Relaxed structures: amorphous SiO2/HfO2 with an oxide layer of 75% Ca and 25% U

Each slab has the added oxide between SiO2 below and HfO2 above. Learned potentials melted, quenched and relaxed it. DFT then relaxed only its middle, for up to 12 steps.

A slab (Ca6Hf24O108Si24U2), relaxed in r2SCAN:
164
Lattice="10.5 0 0 0 10.5 0 0 0 29" pbc="T T F"
O 4.412 6.795 5.181
O 7.144 5.593 5.282
O 6.762 8.245 5.321
O 9.366 8.758 5.329
O 7.743 0.365 5.515
O 1.712 7.989 5.511
O 1.966 5.513 5.717
Si 6.051 6.814 5.696
O 9.973 4.476 5.764
Si 2.872 6.86 5.902
Si 7.913 9.271 5.91
O 7.751 3.126 6.06
Si 8.308 4.665 6.086
Si 0.274 8.526 6.149
O 5.55 1.588 6.191
Si 7.18 1.645 6.39
Si 0.908 4.649 6.623
O 0.64 10.018 6.64
O 3.124 0.401 6.742
O 1.903 3.441 7.146
Si 4.538 0.977 7.309
O 5.881 6.712 7.308
O 10.245 7.582 7.349
O 8.402 5.485 7.483
O 3.268 7.054 7.479
Si 1.796 0.036 7.611
O 7.734 9.245 7.558
O 4.245 4.676 7.684
O 7.498 1.3 7.968
O 0.429 5.288 8.055
Si 4.544 6.226 8.066
Si 9.655 6.299 8.134
Si 3.195 3.532 8.158
O 5.365 10.351 8.159
O 4.045 2.17 8.267
O 1.057 1.199 8.506
Si 6.973 10.341 8.517
O 2.264 9.379 8.657
O 2.711 3.982 9.615
O 4.803 6.414 9.68
O 9.366 6.65 9.65
Si 0.626 1.198 10.076
O 7.11 10.184 10.102
Si 1.969 9.186 10.249
O 9.683 0.5 10.306
O 0.798 8.097 10.569
O 0.677 2.707 10.654
O 1.623 0.165 10.846
Si 1.653 3.988 10.817
Si 10.483 6.732 10.816
O 0.889 5.404 10.905
O 3.265 8.668 10.996
Si 5.422 6.342 11.191
O 7.04 6.528 11.211
U 8.216 0.279 11.789
O 8.459 2.295 11.841
O 5.036 4.874 11.856
O 2.533 3.896 12.162
O 9.586 6.695 12.161
O 4.966 7.482 12.271
O 8.107 8.781 12.315
O 4.614 2.245 12.368
Si 7.996 7.149 12.397
Si 3.763 8.58 12.541
Si 4.074 3.768 12.608
O 6.512 0.456 13.041
O 4.088 10.153 12.955
Si 4.991 0.957 13.295
Si 9.001 2.49 13.452
O 9.085 0.808 13.618
O 2.808 8.07 13.69
O 10.437 3.084 13.831
O 7.682 6.512 13.807
O 7.906 3.448 14.101
Ca 9.625 5.245 14.129
O 4.131 4.103 14.179
Ca 6.305 4.906 14.46
O 4.929 1.312 14.883
Ca 2.634 6.277 15.074
O 5.366 8.971 15.234
O 0.438 6.634 15.383
Ca 3.14 9.673 15.589
U 6.777 10.029 15.714
Hf 4.132 3.01 16.074
O 7.982 0.822 16.234
Ca 0.427 2.678 16.211
O 7.839 8.486 16.226
O 2.528 4.254 16.346
O 5.699 4.084 16.355
O 9.722 4.639 16.38
O 2.707 1.364 16.458
O 2.959 7.729 16.616
Si 10.407 6.052 16.768
Ca 7.735 4.362 17.797
O 9.356 6.768 17.774
O 9.295 2.46 17.993
O 1.089 5.991 17.959
O 3.918 9.836 18.07
O 6.592 9.846 18.055
O 6.594 2.369 18.169
O 6.68 6.505 18.163
O 9.187 9.799 18.238
O 1.337 2.722 18.315
O 3.939 3.012 18.308
O 1.439 9.768 18.258
Hf 2.484 4.486 18.397
Hf 7.931 8.121 18.38
Hf 2.639 0.988 18.508
Hf 8.06 0.991 18.543
Hf 2.769 8.109 18.495
O 3.738 5.961 18.799
Hf 5.446 2.622 19.707
Hf 10.391 2.79 19.731
O 9.344 4.574 19.699
Hf 5.47 6.41 19.711
Hf 0.024 9.746 19.746
Hf 5.28 9.817 19.695
Hf 10.394 6.27 19.769
O 4.13 1.027 19.93
O 4.21 8.119 19.928
O 9.305 7.964 19.985
O 9.361 1.026 20.112
O 6.21 4.5 20.107
O 1.37 7.904 20.1
O 6.682 0.944 20.226
O 1.385 0.979 20.19
O 1.435 4.556 20.184
O 6.69 8.151 20.157
O 0.227 2.764 21.843
O 0.226 6.263 21.843
O 0.225 9.764 21.843
O 5.473 2.766 21.867
O 5.472 6.265 21.866
O 5.472 9.764 21.866
O 2.754 6.259 22.049
O 2.755 2.758 22.052
O 8 2.767 22.05
O 7.999 6.264 22.051
O 2.755 9.76 22.052
O 7.997 9.765 22.053
Hf 1.64 1.009 22.331
Hf 6.885 1.016 22.348
Hf 1.64 4.509 22.328
Hf 6.885 4.515 22.349
Hf 1.64 8.01 22.328
Hf 6.885 8.014 22.348
Hf 4.22 2.758 23.45
Hf 9.477 2.764 23.43
Hf 4.219 6.259 23.448
Hf 9.477 6.263 23.43
Hf 4.22 9.759 23.45
Hf 9.476 9.763 23.43
O 0.268 1.014 23.798
O 5.515 1.013 23.822
O 0.271 4.511 23.799
O 5.516 4.512 23.824
O 0.269 8.014 23.797
O 5.516 8.01 23.823
O 3.072 1.008 23.871
O 8.329 1.017 23.865
O 3.072 4.509 23.866
O 8.331 4.516 23.866
O 3.072 8.008 23.866
O 8.33 8.014 23.865

A slab (Ca6Hf24O108Si24U2), relaxed in r2SCAN:
164
Lattice="10.5 0 0 0 10.5 0 0 0 29" pbc="T T F"
O 4.008 6.889 5.334
O 0.987 2.714 5.472
O 1.86 5.415 5.46
O 1.375 8.033 5.518
O 0.278 0.039 5.664
O 5.607 4.732 5.704
O 6.736 7.254 5.719
Si 2.464 6.873 5.931
O 9.162 8.438 5.872
Si 5.41 6.345 6.028
O 5.872 1.86 6.055
Si 0.933 4.253 6.093
O 9.908 4.815 6.199
Si 0.179 8.973 6.171
Si 1.073 1.298 6.323
O 6.916 9.828 6.317
O 2.594 0.757 6.545
Si 6.163 3.413 6.521
O 7.766 3.491 6.54
Si 7.649 8.38 6.509
Si 6.219 0.589 7.052
Si 8.824 4.387 7.339
O 1.383 4.031 7.623
O 5.21 6.527 7.626
O 2.664 7.051 7.551
O 4.829 0.07 7.748
O 0.377 8.959 7.769
O 0.527 1.597 7.853
Si 3.307 0.58 8
O 5.564 3.476 8.022
O 8.032 5.595 8.019
O 7.77 8.082 8.12
O 7.292 1.156 8.164
Si 3.836 6.4 8.477
O 3.392 2.081 8.622
Si 0.557 3.048 8.602
O 9.531 3.603 8.58
O 3.46 4.846 8.6
Si 4.21 3.451 8.886
O 2.446 10.055 8.962
Si 7.828 6.78 9.08
Si 1.027 9.401 9.14
Si 6.905 1.001 9.817
O 0.142 0.005 9.856
O 6.581 6.298 9.99
O 4.065 7.041 9.951
O 1.029 2.911 10.118
O 9.051 6.992 10.14
O 1.022 8.088 10.08
O 5.506 0.356 10.264
O 8.137 0.13 10.385
O 4.59 3.636 10.471
O 6.917 2.448 10.627
Si 5.423 6.991 10.909
Si 9.575 0.062 11.031
Si 10.251 7.674 10.992
Si 5.693 3.029 11.519
O 6.078 8.326 11.454
Si 0.738 2.458 11.692
O 9.691 9.062 11.777
O 10.023 1.362 11.87
Ca 2.318 5.38 12.081
O 0.316 6.656 12.057
O 2.148 1.799 12.157
O 4.954 6.09 12.185
O 3.304 9.395 12.254
O 4.754 2.02 12.428
O 0.415 3.809 12.449
U 5.043 10.072 12.396
O 6.352 4.043 12.604
O 6.786 0.13 12.743
Ca 9.236 5.164 12.796
Si 3.298 2.289 13.201
Si 5.908 5.442 13.4
O 3.18 3.845 13.493
Ca 7.596 8.541 13.479
O 7.319 6.223 13.589
Ca 1.369 8.292 13.663
O 2.551 6.417 13.952
O 5.371 8.991 14.089
O 9.752 7.594 14.365
O 3.372 1.327 14.478
O 0.334 1.391 14.789
O 5.084 5.327 14.776
O 9.738 4.905 14.978
Hf 3.094 4.987 15.318
O 2.105 9.503 15.411
Ca 3.946 8.11 15.552
Hf 10.161 2.963 15.696
O 7.7 8.156 15.721
Hf 1.979 0.847 15.844
O 1.723 3.461 15.89
U 8.983 6.699 15.891
O 8.251 2.755 16.24
O 2.515 6.567 16.434
O 3.689 4.353 17.339
Ca 6.703 9.861 17.32
O 0.321 1.889 17.425
O 8.692 5.401 17.376
O 5.013 8.425 17.434
O 10.214 7.868 17.462
O 2.993 1.414 17.645
O 5.929 1.633 17.617
Hf 7.068 3.265 17.732
O 0.79 4.985 17.929
Hf 1.941 3.259 18.032
O 6.296 5.246 17.99
Hf 1.597 7.068 18.082
O 7.559 7.96 18.252
O 2.421 8.821 18.483
O 8.508 10.383 18.648
Si 7.014 6.534 18.791
O 8.541 3.09 19.013
Hf 4.519 1.579 19.08
Hf 9.801 1.305 19.18
Hf 4.435 4.897 19.158
Hf 9.76 4.881 19.246
O 3.188 6.467 19.25
Hf 4.185 8.411 19.171
Hf 9.375 8.515 19.212
O 3.24 3.235 19.564
O 5.761 3.207 19.623
O 5.205 10.215 19.59
O 0.493 3.133 19.706
O 0.292 6.77 19.733
O 5.672 6.771 19.724
O 0.262 10.114 19.715
O 8.272 6.246 19.751
O 9.693 1.416 21.348
O 9.697 4.918 21.345
O 9.693 8.427 21.345
O 4.443 1.413 21.359
O 4.443 4.912 21.36
O 4.439 8.42 21.36
O 1.725 4.915 21.547
O 6.971 4.917 21.546
O 6.969 8.417 21.547
O 1.725 1.417 21.551
O 6.971 1.414 21.553
O 1.722 8.419 21.552
Hf 0.61 3.165 21.83
Hf 5.858 3.165 21.84
Hf 0.612 6.666 21.829
Hf 5.857 6.666 21.84
Hf 0.609 10.169 21.833
Hf 5.854 10.166 21.843
Hf 3.195 1.414 22.945
Hf 8.448 1.415 22.936
Hf 3.194 4.912 22.943
Hf 8.447 4.917 22.93
Hf 3.193 8.416 22.946
Hf 8.446 8.418 22.932
O 4.491 3.162 23.316
O 9.742 3.168 23.301
O 4.492 6.665 23.316
O 9.744 6.669 23.298
O 4.49 10.165 23.321
O 9.742 10.169 23.308
O 2.047 3.166 23.367
O 7.302 3.17 23.361
O 2.049 6.663 23.361
O 7.303 6.668 23.36
O 2.047 10.167 23.367
O 7.301 10.164 23.365

A slab (Ca6Hf24O108Si24U2), relaxed in r2SCAN:
164
Lattice="10.5 0 0 0 10.5 0 0 0 29" pbc="T T F"
O 7.545 0.778 5.169
O 10.329 0.141 5.285
O 1.851 8.677 5.397
O 4.796 1.503 5.513
O 2.401 5.958 5.614
O 2.276 0.732 5.663
O 6.737 3.185 5.681
Si 8.825 0.057 5.897
Si 6.364 1.635 5.926
O 4.416 7.71 5.898
O 8.548 8.969 5.892
Si 1.202 10.078 5.99
O 6.147 5.694 6.093
Si 2.773 7.508 6.05
O 2.776 3.269 6.173
Si 3.366 1.736 6.28
O 0.393 4.509 6.629
Si 2.027 4.667 6.582
Si 6.69 4.343 6.793
O 9.346 6.672 6.833
Si 5.548 6.995 6.854
Si 8.456 7.984 7.158
O 8.212 4.478 7.336
O 8.913 0.657 7.429
Si 9.656 5.201 7.444
O 6.854 7.806 7.366
O 6.475 1.238 7.508
O 2.497 7.604 7.65
O 0.888 9.844 7.581
O 3.584 1.217 7.795
O 5.593 3.934 7.935
O 2.55 5.073 8.071
O 4.798 6.534 8.214
Si 7.773 1.135 8.491
O 9.142 8.653 8.462
Si 3.217 6.475 8.56
Si 0.05 9.358 8.883
O 10.115 5.268 8.992
O 8.166 2.541 9.17
Si 3.827 1.017 9.398
O 0.462 2.882 9.385
Si 5.264 3.686 9.532
O 10.357 0.301 9.594
O 7.415 0.127 9.675
O 4.965 2.123 9.767
O 2.37 1.287 10.041
O 0.696 8.417 10.042
Si 0.793 1.494 10.126
Si 0.063 4.251 10.148
O 3.006 6.694 10.14
O 4.331 10.132 10.115
O 3.97 4.389 10.214
O 6.558 4.151 10.434
Si 7.892 3.225 10.629
O 1.366 4.723 11.001
Si 2.873 5.337 11.02
O 9.223 4.038 11.052
Si 7.477 0.393 11.272
O 7.545 1.995 11.63
O 0.282 1.626 11.661
Si 0.52 8.127 11.672
Si 4.648 10.133 11.776
O 8.804 10.217 11.837
O 9.611 7.394 12.023
O 6.265 10.164 11.967
O 3.969 0.945 12.398
O 1.701 7.306 12.361
O 0.678 9.642 12.409
Si 10.112 0.373 12.465
O 3.425 5.362 12.546
O 4.257 8.798 12.637
Ca 5.348 6.792 12.794
Ca 3.46 2.937 13.431
O 7.96 4.898 13.551
Ca 2.594 10.244 13.731
O 9.737 0.936 13.913
U 8.885 6.572 13.937
O 7.146 7.454 13.937
O 1.749 1.77 14.092
Hf 2.277 6.458 14.12
O 0.299 5.641 14.186
O 5.23 3.697 14.643
O 9.901 8.393 14.715
O 4.282 6.506 14.842
Si 0.399 1.567 14.897
O 2.272 8.374 14.974
Ca 7.447 3.262 15.283
O 2.428 4.66 15.264
O 3.958 0.312 15.504
O 10.331 2.945 15.456
Ca 4.498 8.633 15.65
O 0.642 0.288 15.938
Hf 4.594 4.817 16.001
O 9.011 5.971 16.038
Hf 0.456 4.745 16.17
U 0.515 8.716 16.266
O 6.693 1.351 16.385
O 1.118 6.74 16.469
O 6.489 4.956 16.831
Hf 4.694 1.196 17.038
O 4.565 3.235 17.377
O 8.997 9.274 17.431
O 5.541 9.563 17.523
O 9.41 3.897 17.618
O 1.768 4.427 17.702
Hf 7.416 0.127 17.834
O 1.792 9.009 17.774
Hf 8.124 5.586 17.865
O 2.984 1.382 18.33
O 4.215 7 18.253
O 9.822 6.701 18.589
O 8.6 1.223 18.811
Ca 1.957 6.599 18.769
O 5.836 1.396 18.865
O 7.185 7.136 18.852
Hf 2.108 3.156 19.149
Hf 5.385 8.253 19.124
Hf 5.618 3.265 19.24
Hf 1.959 10.409 19.233
O 0.682 1.672 19.292
Hf 9.48 2.847 19.312
Hf 9.003 8.342 19.275
O 7.416 4.185 19.528
O 7.275 9.507 19.684
O 3.828 4.085 19.792
O 0.226 9.444 19.788
O 3.73 9.544 19.766
O 0.474 4.209 19.857
O 2.071 2.962 21.391
O 5.572 2.962 21.389
O 9.075 2.964 21.387
O 2.064 8.214 21.384
O 5.573 8.212 21.384
O 9.084 8.214 21.384
O 2.071 0.241 21.578
O 5.573 0.237 21.579
O 9.075 0.24 21.575
O 2.07 5.488 21.58
O 5.571 5.487 21.581
O 9.072 5.49 21.576
Hf 0.32 4.371 21.871
Hf 3.819 4.373 21.874
Hf 7.322 4.374 21.87
Hf 0.323 9.622 21.869
Hf 3.82 9.627 21.867
Hf 7.325 9.625 21.865
Hf 2.071 1.707 22.973
Hf 5.573 1.709 22.97
Hf 9.075 1.707 22.969
Hf 2.069 6.961 22.968
Hf 5.572 6.96 22.967
Hf 9.074 6.96 22.966
O 0.318 2.999 23.345
O 3.822 3.002 23.346
O 7.324 3.002 23.341
O 0.323 8.251 23.346
O 3.818 8.253 23.335
O 7.325 8.252 23.335
O 0.322 0.556 23.396
O 3.822 0.561 23.394
O 7.324 0.56 23.393
O 0.319 5.808 23.396
O 3.82 5.813 23.396
O 7.322 5.812 23.394

A slab (Ca6Hf24O108Si24U2), relaxed in r2SCAN:
164
Lattice="10.5 0 0 0 10.5 0 0 0 29" pbc="T T F"
O 6.318 6.711 5.242
O 3.939 5.173 5.265
O 8.316 8.392 5.42
O 1.421 1.264 5.496
O 9.181 1.003 5.562
O 1.202 4.577 5.56
O 3.978 0.631 5.696
O 5.67 9.144 5.728
O 0.269 9.429 5.696
O 8.992 4.563 5.758
O 10.44 6.802 5.768
O 6.534 1.057 5.92
Si 5.37 5.598 5.933
Si 6.825 8.054 6.003
Si 0.126 0.5 6.079
O 6.305 4.277 6.09
Si 9.786 8.22 6.127
Si 2.709 4.539 6.152
Si 10.389 5.257 6.241
Si 5.329 0.082 6.371
Si 2.78 1.459 6.365
O 3.137 3.019 6.449
Si 7.97 1.132 6.643
Si 7.769 4.099 6.748
O 8.038 2.604 7.278
O 4.993 6.322 7.334
O 2.613 5.385 7.537
O 7.034 8.044 7.632
O 0.086 0.824 7.691
O 9.595 8.329 7.742
O 8.042 10.459 7.755
O 2.591 0.856 7.866
O 10.423 5.112 7.875
O 5.168 0.045 7.994
O 7.86 4.992 8.098
Si 8.206 8.943 8.32
Si 3.793 6.082 8.377
Si 1.27 0.757 8.793
O 4.706 2.377 8.953
Si 9.235 4.966 8.967
Si 4.951 0.805 9.377
O 4.685 5.066 9.387
O 3.154 7.103 9.405
O 1.353 2.192 9.622
O 1.093 10.008 9.717
O 9.245 6.285 9.946
O 8.063 8.91 9.895
Si 4.742 3.598 9.993
O 9.36 3.747 10.016
Ca 1.178 7.967 10.244
O 6.291 0.873 10.345
O 3.796 0.232 10.367
O 3.389 3.583 10.884
Si 1.989 2.759 10.98
O 5.955 3.368 11.057
Si 9.992 3.864 11.52
O 1.088 4.023 11.466
Ca 3.649 6.138 11.517
Si 8.772 6.429 11.516
Si 8.334 9.151 11.457
O 9.067 0.052 11.668
Si 6.101 1.842 11.654
O 7.194 6.464 11.838
O 9.356 7.916 11.89
Si 3.466 0.515 11.978
O 2.204 1.566 12.04
O 1.912 7.211 12.214
O 9.777 2.5 12.295
O 9.413 5.165 12.29
O 6.982 9.004 12.335
O 4.773 1.399 12.438
Si 8.892 1.244 12.73
O 7.332 1.786 12.689
O 4.905 7.284 12.908
Si 6.462 7.517 12.912
O 3.18 9.769 12.89
Hf 2.229 8.233 13.883
O 9.12 0.873 14.241
O 7.158 7.432 14.388
O 0.637 9.072 14.408
O 6.543 3.951 14.939
O 5.682 0.897 15.007
O 2.032 6.445 15.262
Ca 9.282 8.429 15.309
U 7.193 1.864 15.382
O 9.149 6.022 15.51
O 3.446 8.531 15.607
O 1.194 3.504 15.734
Hf 7.142 5.622 15.742
Ca 5.797 9.067 15.689
Ca 0.268 1.457 15.773
O 8.696 2.899 15.927
Hf 0.489 5.246 16.074
O 5.35 6.697 16.074
O 7.794 10.247 16.133
U 3.494 6.935 16.897
Ca 2.966 3.106 17.392
O 1.726 1.032 17.459
O 6.903 1.929 17.507
O 10.03 8.906 17.518
O 9.832 4.641 17.703
O 7.058 4.956 17.651
O 4.164 5.148 17.706
O 1.624 5.694 17.73
O 4.721 8.849 17.696
O 4.349 1.335 17.793
O 9.558 1.47 17.901
O 2.254 8.242 18.141
O 7.394 8.284 18.11
Hf 8.442 10.069 18.057
Hf 8.406 3.263 18.18
Hf 3.169 10.236 18.201
O 1.667 3.199 19.181
Hf 5.628 4.878 19.22
Hf 0.526 8.578 19.233
Hf 0.626 1.468 19.252
Hf 5.716 1.603 19.256
Hf 0.532 4.883 19.287
Hf 5.893 8.653 19.31
O 6.98 10.477 19.403
O 6.991 3.3 19.606
O 4.485 3.304 19.732
O 4.999 6.789 19.682
O 1.783 10.286 19.659
O 9.711 3.263 19.81
O 10.233 6.777 19.752
O 9.746 10.174 19.773
O 4.494 10.275 19.814
O 0.501 1.516 21.428
O 5.752 1.517 21.43
O 0.502 5.026 21.425
O 5.752 5.022 21.429
O 0.504 8.523 21.427
O 5.753 8.523 21.429
O 3.225 1.526 21.623
O 8.474 1.527 21.623
O 3.225 5.026 21.624
O 8.473 5.026 21.622
O 3.225 8.525 21.622
O 8.476 8.524 21.623
Hf 4.339 3.276 21.916
Hf 9.588 3.277 21.912
Hf 4.34 6.777 21.913
Hf 9.59 6.776 21.91
Hf 4.34 10.276 21.912
Hf 9.59 10.276 21.91
Hf 1.754 1.523 23.012
Hf 7.005 1.523 23.014
Hf 1.753 5.025 23.012
Hf 7.005 5.025 23.014
Hf 1.754 8.524 23.012
Hf 7.006 8.524 23.013
O 0.462 3.277 23.381
O 2.902 3.275 23.439
O 5.712 3.275 23.387
O 8.153 3.277 23.439
O 0.461 6.777 23.384
O 2.902 6.775 23.437
O 5.712 6.779 23.385
O 8.153 6.773 23.438
O 0.461 10.275 23.384
O 2.902 10.275 23.436
O 5.712 10.276 23.385
O 8.153 10.274 23.436

A slab (Ca6Hf24O108Si24U2), relaxed in r2SCAN:
164
Lattice="10.5 0 0 0 10.5 0 0 0 29" pbc="T T F"
O 1.486 5.811 5.105
O 1.448 0.438 5.399
O 2.027 2.975 5.361
O 0.643 8.482 5.461
O 9.312 0.175 5.779
O 3.98 1.221 5.776
Si 1.259 4.335 5.818
O 6.756 0.891 5.942
O 10.128 4.132 5.858
Si 1.515 7.2 6.014
O 5.111 9.277 6.022
Si 0.287 9.986 6.021
Si 2.407 1.551 6.095
O 3.102 7.544 6.228
Si 5.26 0.381 6.347
Si 8.188 0.898 6.754
Si 4.492 8.036 6.906
O 7.865 5.227 7.034
O 8.543 2.497 7.08
Si 9.067 4.085 7.113
O 5.612 6.841 7.101
O 1.867 4.511 7.321
O 0.76 6.857 7.42
O 0.387 9.993 7.644
O 2.063 1.444 7.725
O 5.217 0.581 7.947
Si 6.961 6.324 7.9
O 8.077 10.421 8.099
Si 0.943 5.465 8.241
O 7.754 7.709 8.333
O 10.018 4.666 8.364
O 4.125 8.691 8.363
Si 0.948 0.635 8.645
O 6.515 5.361 9.119
Si 7.743 9.174 9.061
Si 4.861 9.972 9.056
O 10.392 1.768 9.189
O 1.908 5.871 9.476
O 6.26 9.399 9.624
O 1.399 10.35 9.968
O 8.768 9.317 10.279
Si 5.732 5.051 10.478
O 4.572 6.208 10.501
O 4.093 10.293 10.47
Si 2.945 6.419 10.571
Si 10.287 2.479 10.654
O 0.899 3.662 10.746
O 4.881 3.655 10.677
O 2.689 7.983 10.825
O 8.847 3.11 11
Si 0.957 10.421 11.529
O 6.898 4.884 11.628
Si 3.522 9.191 11.619
O 0.219 1.347 11.755
Si 8.899 8.792 11.816
O 2.609 5.467 11.866
O 8.758 7.243 11.957
Si 1.68 4.128 12.08
O 10.48 9.278 12.137
Si 7.798 3.581 12.159
O 6.761 2.325 12.334
O 2.329 10.112 12.351
U 4.719 2.565 12.464
O 2.678 2.925 12.511
O 4.444 8.476 12.663
O 7.97 9.675 12.846
O 0.644 4.53 13.221
O 8.424 3.954 13.578
O 4.665 1.243 13.746
Ca 3.84 6.563 13.658
O 5.047 4.154 13.813
Ca 8.412 6.351 13.879
O 1.684 6.729 14.32
Ca 0.815 8.749 14.293
Si 8.048 9.527 14.489
Si 1.026 5.301 14.63
O 9.056 8.315 14.785
O 8.612 0.435 15.118
O 6.542 9.362 15.141
O 2.126 4.375 15.36
O 10.093 5.419 15.366
O 10.301 2.422 15.548
O 3.391 8.875 15.505
Hf 8.855 3.816 15.638
O 7.373 5.344 15.697
O 4.835 6.38 15.674
Ca 5.776 1.033 15.756
O 0.625 10.326 15.806
Hf 5.549 4.461 15.88
Si 9.95 0.893 15.993
O 4.357 2.81 16.246
O 7.149 2.752 16.189
U 4.949 8.396 16.451
Hf 2.531 3.246 16.933
Ca 1.977 9.553 17.439
O 9.503 1.068 17.546
O 4.85 10.271 17.537
O 2.27 1.404 17.709
O 8.901 4.109 17.82
O 6.231 7.861 17.782
O 6.092 4.377 17.907
O 3.571 4.705 17.92
Ca 7.578 6.074 17.98
O 0.796 7.632 18.016
O 1.1 4.417 18.063
O 3.604 7.723 18.078
Hf 7.328 2.753 18.32
Hf 2.111 6.151 18.545
O 7.23 0.786 18.665
O 0.625 10.089 19.359
Hf 5.319 0.462 19.527
Hf 9.357 0.728 19.477
Hf 10.165 4.26 19.514
Hf 1.998 1.146 19.638
O 5.754 2.574 19.618
Hf 4.774 4.356 19.564
O 0.416 2.355 19.746
Hf 5.001 7.668 19.677
Hf 10.155 7.843 19.69
O 6.006 6.015 19.803
O 8.876 6.266 19.794
O 8.536 2.737 20.018
O 3.37 10.035 19.955
O 3.254 2.685 20.096
O 0.827 6.053 20.053
O 3.464 6.118 20.107
O 6.019 9.309 20.117
O 8.785 9.384 20.068
O 4.63 0.863 21.724
O 9.877 0.873 21.712
O 4.634 4.366 21.721
O 9.879 4.37 21.715
O 4.634 7.858 21.727
O 9.881 7.867 21.716
O 2.103 0.859 21.908
O 7.349 0.873 21.915
O 2.103 4.358 21.909
O 7.351 4.375 21.92
O 2.107 7.857 21.915
O 7.352 7.87 21.919
Hf 3.22 2.61 22.201
Hf 8.465 2.623 22.2
Hf 3.221 6.106 22.204
Hf 8.467 6.122 22.204
Hf 3.22 9.61 22.206
Hf 8.464 9.622 22.199
Hf 0.63 0.861 23.296
Hf 5.881 0.868 23.309
Hf 0.631 4.359 23.299
Hf 5.88 4.369 23.311
Hf 0.632 7.859 23.3
Hf 5.883 7.866 23.313
O 1.779 2.607 23.722
O 4.587 2.618 23.678
O 7.03 2.62 23.731
O 9.837 2.618 23.672
O 1.776 6.106 23.723
O 4.584 6.11 23.686
O 7.029 6.122 23.737
O 9.835 6.117 23.677
O 1.775 9.608 23.723
O 4.584 9.616 23.685
O 7.027 9.62 23.728
O 9.834 9.622 23.67

A slab (Ca6Hf24O108Si24U2), relaxed in r2SCAN:
164
Lattice="10.5 0 0 0 10.5 0 0 0 29" pbc="T T F"
O 1.109 0.936 5.244
O 3.78 10.468 5.166
O 6.567 9.819 5.424
O 9.047 0.356 5.455
O 8.426 7.992 5.583
Si 2.573 0.771 5.925
Si 8.095 9.594 5.956
Si 10.237 1.318 6.079
O 10.096 2.97 6.09
O 6.473 6.124 6.081
Si 5.128 10.182 6.09
O 3.135 2.263 6.264
O 8.878 5.301 6.328
Si 7.968 6.648 6.438
O 5.051 3.951 6.609
O 5.435 1.147 6.771
O 4.681 8.892 6.975
Si 4.541 2.48 7.06
Si 9.962 4.317 7.052
Si 5.628 5.337 7.232
O 0.673 5.413 7.331
O 2.347 10.496 7.361
O 10.433 0.871 7.634
O 8.275 9.634 7.569
O 2.32 7.533 7.75
O 4.578 6.407 7.84
O 7.896 7.128 8.007
Si 3.906 7.888 7.988
Si 0.96 6.769 8.225
O 10.276 7.886 8.213
O 6.603 4.826 8.43
Si 1.273 0.52 8.465
O 9.624 3.639 8.498
Si 8.754 8.41 8.521
O 4.354 2.448 8.666
O 1.949 1.802 9.235
O 3.944 8.391 9.489
O 0.846 10.037 9.648
O 1.037 6.411 9.827
Si 3.453 1.863 9.872
Si 6.734 5.259 9.966
Si 9.463 3.773 10.119
O 8.537 8.469 10.097
O 6.17 9.481 10.238
O 3.909 0.367 10.265
O 6.514 6.808 10.417
O 8.231 4.815 10.454
Si 4.566 9.438 10.521
O 5.55 4.517 10.758
O 9.079 2.386 10.881
O 0.315 4.227 10.876
Si 7.085 8.306 10.857
O 2.902 5.188 11.135
O 3.665 2.758 11.196
Si 1.316 5.508 11.162
Si 0.597 10.12 11.26
Si 4.156 4.257 11.584
O 9.418 10.331 11.599
O 0.826 1.167 11.876
O 1.079 8.812 11.925
Si 9.681 1.385 12.012
O 4.436 8.759 11.974
Ca 9.657 7.786 12.222
O 7.352 8.202 12.399
O 0.826 6.047 12.62
Ca 6.315 6.268 13.018
O 3.178 0.197 13.111
O 4.652 4.636 13.059
Si 3.814 9.258 13.402
O 9.171 1.853 13.49
O 1.388 3.079 13.714
O 8.46 6.035 13.707
O 2.814 8.132 13.922
Ca 9.9 4.217 14.089
O 4.226 2.451 14.399
O 10.13 8.049 14.413
U 2.281 1.621 14.486
O 5.075 9.297 14.476
Hf 1.452 6.939 14.602
O 2.689 5.303 14.863
Si 9.082 6.901 14.947
Si 9.325 1.388 15.135
O 5.385 6.3 15.107
O 0.346 0.822 15.257
U 4.317 4.398 15.328
O 8.262 0.304 15.637
O 10.21 5.895 15.583
O 3.029 0.343 15.692
Ca 5.495 0.955 15.682
O 8.969 2.808 15.873
O 5.897 3.643 15.932
O 7.862 7.479 15.894
Hf 5.839 8.12 15.905
O 2.575 3.037 16.272
O 2.078 7.494 16.417
Ca 1.422 9.736 16.87
O 6.411 9.734 16.86
O 4.792 7.776 17.607
Hf 8.302 9.992 17.614
O 4.652 1.55 17.747
O 9.931 8.623 17.733
O 9.729 1.158 17.852
O 3.937 4.835 17.863
Hf 8.417 2.815 17.965
O 9.282 4.596 18.021
Ca 8.398 6.662 18.015
Hf 2.986 2.621 18.144
Hf 2.956 6.889 18.093
O 1.961 0.906 18.435
O 7.41 1.011 18.64
O 6.661 3.381 18.864
O 1.296 6.139 18.894
O 2.138 8.572 18.885
O 7.502 8.669 18.945
O 6.589 6.243 19.174
O 1.427 3.23 19.328
Hf 5.623 1.335 19.423
Hf 5.326 4.791 19.415
Hf 0.353 1.314 19.491
Hf 0.084 4.72 19.509
Hf 0.318 8.156 19.486
Hf 5.698 8.156 19.46
O 9.439 2.869 19.92
O 4.845 10.004 19.899
O 4.265 2.931 19.959
O 9.572 6.538 20.008
O 4.163 6.584 19.962
O 9.983 9.999 20.001
O 0.295 1.24 21.617
O 5.548 1.24 21.623
O 0.298 4.736 21.615
O 5.548 4.741 21.624
O 0.297 8.237 21.617
O 5.551 8.237 21.622
O 3.023 1.242 21.819
O 8.268 1.241 21.811
O 3.021 4.743 21.818
O 8.271 4.743 21.81
O 3.02 8.244 21.819
O 8.272 8.241 21.811
Hf 4.137 2.994 22.108
Hf 9.385 2.992 22.097
Hf 4.135 6.494 22.109
Hf 9.387 6.492 22.098
Hf 4.136 9.992 22.11
Hf 9.386 9.992 22.099
Hf 1.549 1.241 23.203
Hf 6.802 1.239 23.205
Hf 1.549 4.739 23.204
Hf 6.804 4.742 23.205
Hf 1.547 8.241 23.205
Hf 6.805 8.238 23.205
O 0.256 2.992 23.571
O 2.697 2.992 23.631
O 5.509 2.994 23.58
O 7.95 2.992 23.623
O 0.255 6.492 23.572
O 2.695 6.492 23.632
O 5.509 6.496 23.579
O 7.952 6.49 23.628
O 0.256 9.991 23.572
O 2.696 9.992 23.634
O 5.51 9.991 23.58
O 7.952 9.99 23.627
